Relaxed structures: HfSSe on MoTeS

In the stack, the two sheets are strained by up to about 3% to share a cell.

The stack (Hf7Mo9S16Se7Te9), relaxed in r2SCAN+rVV10:
48
Lattice="9.9119 0 0 -4.9559 8.5839 0 0 0 23.7097" pbc="T T F"
Te 0 1.908 6.98
Te 3.304 1.908 6.981
Te 6.608 1.908 6.981
Te -1.652 4.769 6.981
Te 1.652 4.769 6.981
Te 4.956 4.768 6.98
Te -3.304 7.63 6.979
Te 0 7.63 6.981
Te 3.304 7.63 6.979
Mo 3.306 0.002 8.892
Mo 6.608 0 8.892
Mo 9.91 0 8.888
Mo 1.651 2.861 8.893
Mo 4.956 2.861 8.894
Mo 8.258 2.862 8.893
Mo -3.302 5.723 8.89
Mo 0.001 5.723 8.893
Mo 3.305 5.72 8.891
S -0.006 1.907 10.374
S 3.301 1.909 10.38
S 6.608 1.906 10.381
S -1.65 4.772 10.381
S 1.653 4.767 10.382
S 4.961 4.769 10.374
S -3.304 7.634 10.366
S 0 7.63 10.381
S 3.305 7.625 10.369
Se 4.56 0.986 13.737
Se 1.023 2.215 13.742
Se 7.389 3.44 13.738
Se 3.846 4.666 13.742
Se 0.309 5.892 13.737
Se 3.141 8.35 13.747
Se -3.229 7.115 13.75
Hf 0.31 0.17 15.322
Hf 6.681 1.397 15.324
Hf 3.142 2.622 15.324
Hf -0.398 3.849 15.322
Hf 5.974 5.074 15.323
Hf 2.433 6.301 15.323
Hf -1.105 7.528 15.323
S 2.436 0.579 16.686
S 8.806 1.806 16.684
S 5.267 3.031 16.687
S 1.725 4.258 16.688
S -1.813 5.483 16.686
S 4.557 6.711 16.686
S 1.016 7.935 16.686
